Relaxed structures from a DFT study of these cases:
- the reaction Mo(CO)5* + H2 → Mo(CO)4(H2)* + CO on amorphous HfO2 with 6.7 OH per nm², carrying the product of Mo(CO)6 → Mo(CO)5* + CO
- H2 adsorbed on amorphous HfO2 with 6.7 OH per nm², carrying the product of Mo(CO)6 → Mo(CO)5* + CO
- the reaction Mo(CO)5* + H2 → Mo(CO)5(H2) (which leaves the surface) on amorphous HfO2 with 6.7 OH per nm², carrying the product of Mo(CO)6 → Mo(CO)5* + CO

They can include metastable forms and reference structures, such as a clean host or a free molecule. Learned potentials proposed many of the starting structures, and made any amorphous part.

A slab (C5H14Hf28MoO68), relaxed in r2SCAN+rVV10 with the first 49 atoms held:
116
Lattice="11.0452 0 0 -0.3012 10.8186 0 0 0 30" pbc="T T F"
H 3.936 6.808 6
O 4.146 7.474 6.655
H 0.503 1.544 7.021
H 2.618 3.776 7.006
O 1.034 0.885 7.479
O 1.971 3.436 7.627
H 6.892 8.544 7.691
O 1.544 9.102 7.87
O 9.528 8.735 8.066
Hf 3.057 7.979 8.209
H 4.377 10.627 8.22
O 2.018 6.307 8.3
O 4.565 9.685 8.312
O 6.901 8.256 8.61
Hf -0.088 9.996 8.558
O 10.165 4.413 8.75
Hf 2.333 1.742 8.914
O 4.261 1.958 8.916
Hf 1.026 4.792 8.981
H 6.879 6.044 8.958
O 9.872 0.572 9.287
O 6.962 5.309 9.578
O 7.57 2.533 9.751
Hf 8.725 8.243 9.782
O 1.72 0.124 9.932
Hf 5.617 9.168 10.042
O 1.548 3.061 10.13
Hf 8.717 4.309 10.109
O 3.958 7.954 10.117
Hf 5.618 2.347 10.356
O 9.403 6.454 10.39
O 10.53 9.066 10.431
O 5.564 0.263 10.567
Hf 8.797 1.012 10.78
O 7.66 9.826 10.836
O 0.983 5.385 10.872
O 5.046 4.194 10.951
O 6.887 7.56 10.973
O 9.74 2.813 11.216
Hf 6.206 5.764 11.69
O 1.466 8.172 11.661
Hf 0.732 10.249 11.7
Hf -0.152 6.857 11.828
Hf 0.517 3.438 11.92
O 7.726 4.499 11.956
O 4.279 2.08 12.061
O 6.846 1.814 12.203
Hf 3.387 7.977 12.179
O 5.192 9.052 12.168
O 9.96 0.169 12.254
O 0.983 1.479 12.337
O 4.173 6.114 12.329
O 2.8 10.178 12.544
Hf 5.155 0.3 12.636
O 10.291 5.038 12.584
Hf 4.022 4.003 12.766
O 9.398 8.098 12.807
Hf 7.377 8.687 12.758
O 2.084 3.882 13.16
O 6.748 6.87 13.461
O 6.696 10.454 13.511
Hf 7.473 3.122 13.607
O 5.773 4.253 13.6
O 0.453 9.905 13.722
O 0.402 6.862 13.906
Hf 10.783 1.063 13.981
O -0.077 3.153 14.214
O 3.016 8.117 14.245
O 8.851 1.727 14.276
O 4.42 0.168 14.523
Hf 10.243 5.144 14.568
O 8.284 4.711 14.804
Hf 10.166 8.597 14.754
Hf 2.245 10.09 14.756
H 5.742 4.954 14.863
O 7.896 8.725 14.896
O 3.197 5.223 15.007
O 1.562 1.23 15.067
O 6.549 1.869 15.085
Hf 7.901 0.139 15.169
Hf 1.858 3.331 15.159
O 3.894 2.886 15.261
O 9.612 10.502 15.34
Hf 7.475 6.649 15.37
Hf 1.925 6.806 15.38
O 9.498 6.825 15.602
O 0.753 5.04 15.811
O 5.836 5.395 15.785
O 0.982 8.632 15.85
Hf 4.899 1.357 16.077
O 3.112 10.692 16.703
O 6.175 10.751 16.709
Hf 4.19 4.706 16.792
H 6.039 9.897 17.139
O 2.381 3.594 17.236
O 2.983 6.49 17.155
O 6.956 7.302 17.244
H 2.533 10.716 17.47
O 5.077 2.857 17.575
H 1.702 4.124 17.67
H 6.235 6.777 17.654
H 3.087 6.916 18.009
O 9.164 0.231 18.111
H 5.646 2.878 18.346
O 4.994 5.58 18.439
O -0.067 6.923 18.409
C 8.585 9.956 18.354
C 9.918 7.339 18.553
H 5.481 5.152 19.146
Mo 8.09 8.119 19.063
C 6.328 8.924 19.711
C 7.635 6.378 20.036
O 5.368 9.41 20.109
O 7.39 5.428 20.632
C 8.948 8.735 20.717
O 9.452 9.097 21.688

A slab (H14Hf28O63), relaxed in r2SCAN+rVV10 with the first 49 atoms held:
105
Lattice="11.0452 0 0 -0.3012 10.8186 0 0 0 30" pbc="T T F"
H 3.936 6.808 6
O 4.146 7.474 6.655
H 0.503 1.544 7.021
H 2.618 3.776 7.006
O 1.034 0.885 7.479
O 1.971 3.436 7.627
H 6.892 8.544 7.691
O 1.544 9.102 7.87
O 9.528 8.735 8.066
Hf 3.057 7.979 8.209
H 4.377 10.627 8.22
O 2.018 6.307 8.3
O 4.565 9.685 8.312
O 6.901 8.256 8.61
Hf -0.088 9.996 8.558
O 10.165 4.413 8.75
Hf 2.333 1.742 8.914
O 4.261 1.958 8.916
Hf 1.026 4.792 8.981
H 6.879 6.044 8.958
O 9.872 0.572 9.287
O 6.962 5.309 9.578
O 7.57 2.533 9.751
Hf 8.725 8.243 9.782
O 1.72 0.124 9.932
Hf 5.617 9.168 10.042
O 1.548 3.061 10.13
Hf 8.717 4.309 10.109
O 3.958 7.954 10.117
Hf 5.618 2.347 10.356
O 9.403 6.454 10.39
O 10.53 9.066 10.431
O 5.564 0.263 10.567
Hf 8.797 1.012 10.78
O 7.66 9.826 10.836
O 0.983 5.385 10.872
O 5.046 4.194 10.951
O 6.887 7.56 10.973
O 9.74 2.813 11.216
Hf 6.206 5.764 11.69
O 1.466 8.172 11.661
Hf 0.732 10.249 11.7
Hf -0.152 6.857 11.828
Hf 0.517 3.438 11.92
O 7.726 4.499 11.956
O 4.279 2.08 12.061
O 6.846 1.814 12.203
Hf 3.387 7.977 12.179
O 5.192 9.052 12.168
O 9.958 0.164 12.262
O 0.98 1.478 12.338
O 4.173 6.113 12.328
Hf 5.154 0.3 12.635
O 10.298 5.037 12.594
O 2.797 10.178 12.55
Hf 7.383 8.695 12.745
Hf 4.025 4.006 12.763
O 9.406 8.09 12.791
O 2.09 3.868 13.161
O 6.732 6.883 13.467
O 6.69 10.458 13.487
Hf 7.48 3.124 13.611
O 5.77 4.237 13.611
O 0.451 9.903 13.728
O 0.391 6.87 13.917
Hf 10.791 1.062 13.99
O -0.07 3.154 14.231
O 3.019 8.108 14.24
O 8.86 1.724 14.261
O 4.433 0.152 14.533
Hf 10.225 5.152 14.58
O 8.281 4.698 14.802
Hf 10.158 8.593 14.752
O 7.94 8.761 14.835
Hf 2.248 10.085 14.76
H 5.794 4.864 14.927
O 3.202 5.194 15.016
Hf 7.914 0.127 15.14
O 1.574 1.224 15.069
O 6.564 1.863 15.094
Hf 1.864 3.329 15.165
O 3.901 2.856 15.318
Hf 7.42 6.692 15.378
Hf 1.932 6.801 15.373
O 9.629 10.518 15.392
O 9.46 6.837 15.618
O 0.747 5.05 15.82
O 5.879 5.307 15.845
O 0.994 8.618 15.858
Hf 4.932 1.322 16.091
O 3.119 10.674 16.71
O 6.252 10.701 16.715
Hf 4.189 4.67 16.808
O 6.648 7.638 16.963
H 6.159 9.774 17.006
O 2.964 6.46 17.163
O 2.35 3.59 17.251
H 2.518 10.725 17.458
O 5.056 2.804 17.616
H 1.68 4.162 17.641
H 6.068 7.133 17.553
H 3.164 6.916 17.984
H 5.532 2.812 18.448
O 4.898 5.533 18.499
H 5.587 5.184 19.066
